Relaxed surfaces of MoIr2O6 (P42/mnm)

Miller indices refer to the conventional cell with roughly a = 4.6 Å, c = 9.2 Å. A slab's termination, or an adsorbate's site, needn't be the most stable one. Unless it was free, the lattice is the bulk crystal's, which may come from another functional.

A (103) slab (16 Ir, 8 Mo and 48 O atoms), relaxed in r2SCAN:
72
Lattice="4.5444 0 0 0 16.5968 0 0 0 23.9859" pbc="T T F"
O 3.644 0.203 7.363
O 3.135 2.976 7.404
O 3.539 5.741 7.412
O 3.173 8.502 7.363
O 3.682 11.275 7.404
O 3.278 14.04 7.412
Ir 4.454 1.696 8.123
Ir 2.363 9.994 8.123
Mo 2.433 4.475 8.15
Ir 4.427 7.326 8.153
Mo 4.384 12.774 8.15
Ir 2.389 15.625 8.153
O 1.385 0.626 8.931
O 0.872 3.403 8.855
O 1.304 6.157 8.898
O 0.887 8.925 8.931
O 1.4 11.701 8.855
O 0.969 14.455 8.898
O 3.683 1.985 9.923
O 3.111 4.714 9.899
O 3.133 10.284 9.923
O 3.706 13.013 9.899
O 3.634 7.544 9.959
O 3.182 15.842 9.959
Mo 2.242 0.834 10.709
Ir 0.023 3.603 10.687
Ir 2.229 6.364 10.666
Mo 0.031 9.133 10.709
Ir 2.249 11.901 10.687
Ir 0.043 14.662 10.666
O 1.433 2.446 11.459
O 0.859 5.239 11.523
O 1.39 7.998 11.501
O 0.84 10.745 11.459
O 1.413 13.538 11.523
O 0.882 16.296 11.501
O 3.131 0.991 12.463
O 3.705 3.784 12.527
O 3.155 6.531 12.485
O 3.686 9.29 12.463
O 3.112 12.082 12.527
O 3.662 14.83 12.485
Ir 2.295 2.628 13.298
Mo 4.514 5.396 13.277
Ir 2.315 8.165 13.32
Ir 4.521 10.926 13.298
Mo 2.303 13.695 13.277
Ir 4.501 16.463 13.32
O 0.91 6.985 14.027
O 1.362 15.283 14.027
O 0.839 1.516 14.087
O 1.411 4.245 14.063
O 1.433 9.814 14.087
O 0.861 12.544 14.063
O 3.576 0.074 15.088
O 3.144 2.827 15.131
O 3.657 5.604 15.055
O 3.241 8.372 15.088
O 3.672 11.126 15.131
O 3.159 13.903 15.055
Mo 0.16 1.755 15.836
Ir 0.117 7.203 15.833
Mo 2.112 10.054 15.836
Ir 2.155 15.501 15.833
Ir 2.181 4.535 15.863
Ir 0.091 12.833 15.863
O 1.267 0.489 16.574
O 0.863 3.254 16.582
O 1.371 6.027 16.623
O 1.005 8.788 16.574
O 1.409 11.552 16.582
O 0.901 14.325 16.623

A (111) slab (16 Ir, 8 Mo and 48 O atoms, net moment 0.7 μB), relaxed in r2SCAN with the first 28 atoms held:
72
Lattice="6.4268 0 0 3.2134 9.9957 0 0 0 26.4134" pbc="T T F"
O 3.213 3.488 10.994
O 5.188 8.368 11.342
O 7.666 8.368 11.342
Ir 3.213 8.398 11.353
O 6.427 3.252 11.69
Ir 6.427 9.876 11.854
O 3.213 6.496 12.023
O 1.967 1.382 12.364
O 4.46 1.382 12.364
Mo 6.427 1.382 12.364
O 6.427 6.264 12.705
Ir 3.213 2.884 12.874
O 3.213 9.508 13.038
O 1.974 4.392 13.386
O 4.452 4.392 13.386
Ir 6.427 4.362 13.376
O 6.427 9.272 13.734
Mo 3.213 5.864 13.886
O 6.427 2.455 14.037
O 4.452 7.335 14.385
O 8.401 7.335 14.385
Ir 6.427 7.365 14.395
O 3.213 2.219 14.733
Ir 3.213 8.843 14.897
O 6.427 5.463 15.066
O 1.246 0.349 15.407
Mo 3.213 0.349 15.407
O 5.181 0.349 15.407
O 4.543 6.73 7.379
O 8.311 6.73 7.379
Ir 6.427 6.453 7.527
O 3.213 1.366 7.58
O 6.427 4.616 7.946
Mo 3.213 7.797 7.93
O 4.425 9.385 8.177
Ir 6.427 9.428 8.193
O 8.429 9.385 8.177
O 3.213 4.139 8.738
Ir 6.427 0.885 8.826
O 6.427 7.658 9.011
Mo 3.213 2.373 9.084
O 1.235 2.42 9.238
O 5.192 2.42 9.238
O 3.213 7.263 9.696
Ir 6.427 3.942 9.753
O 3.213 0.676 10.068
O 5.196 5.418 10.342
O 7.658 5.418 10.342
Ir 3.213 5.33 10.359
O 6.427 0.317 10.682
Mo 6.427 6.886 10.899
O 3.213 5.315 15.71
Ir 6.427 1.822 15.958
O 6.427 8.465 15.978
O 1.234 3.393 16.383
O 5.193 3.393 16.383
Ir 3.213 3.459 16.372
O 3.213 8.279 16.831
O 3.213 1.666 16.992
Mo 6.427 4.72 17.221
Ir 3.213 6.306 17.433
O 5.179 6.315 17.411
O 7.675 6.315 17.411
O 6.427 0.818 17.674
O 3.213 4.456 18.005
Ir 3.213 0.225 18.086
Ir 6.427 7.673 18.16
Mo 3.213 9.158 18.493
O 6.427 4.164 18.8
O 5.139 9.071 19.025
O 7.715 9.071 19.025
O 3.213 7.396 19.055
